Relaxed structures: Pm-3n Nb3Te(110) on Pnma Ru2Si(010)

1 cell of Nb3Te(110) on 1 of Ru2Si(010), with [001] along [100]; the film is strained by +0.1% and −0.6% in the plane and +0.4% along its normal. The learned potential PET-MAD placed the film on the substrate, for up to three pairs of terminations. DFT then relaxed up to 6 Å on each side of the interface, with the rest of the substrate held and the rest of the film rigid, and the same atoms of each slab alone.

The interface (24 Nb, 24 Ru, 12 Si and 8 Te atoms), relaxed in r2SCAN+rVV10:
68
Lattice="5.2604 0 0 0 7.3835 0 0 0 40.32" pbc="T T F"
Ru 3.557 0.62 7.337
Ru 0.928 3.071 7.336
Si 1.03 0.624 7.353
Si 3.659 3.068 7.353
Ru 2.707 5.284 7.44
Ru 0.078 5.795 7.439
Ru 4.405 4.209 9.314
Si 1.564 4.337 9.309
Si 4.193 6.739 9.309
Ru 1.772 6.87 9.316
Ru 5.183 1.59 9.391
Ru 2.554 2.105 9.391
Ru 3.495 0.469 11.346
Si 1.075 0.735 11.336
Si 3.705 2.959 11.336
Ru 0.864 3.223 11.346
Ru 2.728 5.239 11.322
Ru 0.098 5.837 11.321
Ru 4.367 4.237 13.313
Si 1.623 4.414 13.275
Ru 1.81 6.825 13.344
Ru 5.204 1.575 13.38
Ru 2.566 2.115 13.364
Si 4.256 6.702 13.367
Si 3.815 3.001 15.229
Si 1.107 0.637 15.254
Ru 0.924 3.341 15.272
Ru 0.152 5.73 15.321
Ru 3.478 0.317 15.437
Ru 2.777 5.158 15.668
Ru 5.093 1.719 16.939
Ru 2.443 2.382 17.026
Ru 1.663 6.983 17.439
Ru 4.312 6.193 17.559
Si 1.192 4.581 18.066
Si 3.637 0.888 18.602
Nb 3.839 3.786 18.767
Nb 1.098 1.699 19.161
Nb 2.536 6.375 20.045
Nb 5.195 6.426 20.038
Nb 1.231 3.702 20.864
Nb 3.854 1.891 20.97
Te 1.232 0.907 21.916
Te 3.875 4.584 21.852
Nb 1.246 5.51 22.796
Nb 3.864 7.354 22.823
Nb 5.184 2.749 23.768
Nb 2.55 2.751 23.761
Nb 3.866 5.507 24.677
Nb 1.238 7.356 24.677
Te 3.868 0.894 25.61
Te 1.236 4.586 25.61
Nb 1.237 1.817 26.543
Nb 3.867 3.664 26.544
Nb 2.552 6.432 27.475
Nb 5.182 6.432 27.473
Nb 3.867 1.816 28.412
Nb 1.237 3.665 28.413
Te 1.236 0.896 29.315
Te 3.869 4.588 29.316
Nb 1.237 5.554 30.282
Nb 3.867 7.315 30.285
Nb 2.553 2.741 31.12
Nb 5.185 2.742 31.121
Nb 1.232 0.067 32.067
Nb 3.869 5.421 32.068
Te 3.863 0.911 33.045
Te 1.237 4.573 33.041

The strained slab of Pm-3n Nb3Te(110) alone (24 Nb and 8 Te atoms), relaxed in r2SCAN+rVV10:
32
Lattice="5.2604 0 0 0 7.3835 0 0 0 26.88" pbc="T T F"
Nb 1.259 1.505 6.553
Nb 3.89 3.803 6.552
Nb 2.576 6.345 7.439
Nb 5.206 6.346 7.439
Nb 3.89 1.79 8.068
Nb 1.26 3.518 8.068
Te 1.26 0.82 9.24
Te 3.89 4.488 9.24
Nb 1.26 5.396 10.072
Nb 3.89 7.295 10.072
Nb 2.575 2.653 11.047
Nb 5.205 2.654 11.048
Nb 3.89 5.421 11.973
Nb 1.261 7.27 11.973
Te 3.892 0.808 12.906
Te 1.259 4.5 12.906
Nb 1.261 1.73 13.839
Nb 3.89 3.577 13.84
Nb 2.576 6.345 14.771
Nb 5.205 6.345 14.769
Nb 3.891 1.729 15.707
Nb 1.261 3.578 15.709
Te 1.26 0.81 16.611
Te 3.892 4.501 16.612
Nb 1.261 5.468 17.578
Nb 3.89 7.229 17.581
Nb 2.576 2.655 18.416
Nb 5.208 2.656 18.417
Nb 3.893 5.334 19.364
Nb 1.256 7.364 19.362
Te 3.886 0.825 20.341
Te 1.26 4.487 20.337
